Relaxed surfaces of AlBO3 (R-3c)

Miller indices refer to the conventional cell with roughly a = 4.5 Å, c = 13.7 Å. A slab's termination, or an adsorbate's site, needn't be the most stable one. Unless it was free, the lattice is the bulk crystal's, which may come from another functional.

A (10-14) slab (8 Al, 8 B and 24 O atoms), relaxed in r2SCAN:
40
Lattice="4.4648 0 0 0 6.8987 0 0 0 23.213" pbc="T T F"
O 0.791 2.458 6.971
O 3.673 5.907 6.971
B 0.065 3.362 7.634
O 3.126 3.378 7.625
O 1.339 6.827 7.625
B 4.4 6.811 7.634
Al 2.147 1.687 7.865
Al 2.317 5.136 7.865
O 3.741 0.847 8.486
O 0.724 4.296 8.486
O 1.529 1.935 9.587
O 2.935 5.385 9.587
Al 4.438 1.099 10.287
O 3.606 2.838 10.305
Al 0.027 4.548 10.287
O 0.858 6.287 10.305
B 2.231 2.841 10.354
B 2.233 6.291 10.354
O 2.916 0.294 11.127
O 1.549 3.743 11.127
O 0.683 1.385 12.086
O 3.781 4.835 12.086
Al 2.206 0.58 12.926
B 0.001 2.287 12.859
O 3.091 2.291 12.908
Al 2.259 4.03 12.926
O 1.374 5.74 12.908
B 4.464 5.737 12.859
O 0.703 3.193 13.627
O 3.762 6.643 13.627
O 1.509 0.832 14.727
O 2.956 4.281 14.727
Al 0.085 3.441 15.349
Al 4.38 6.891 15.349
B 2.168 1.767 15.579
O 3.571 1.751 15.588
O 0.894 5.2 15.588
B 2.297 5.216 15.579
O 1.441 2.671 16.242
O 3.024 6.12 16.242
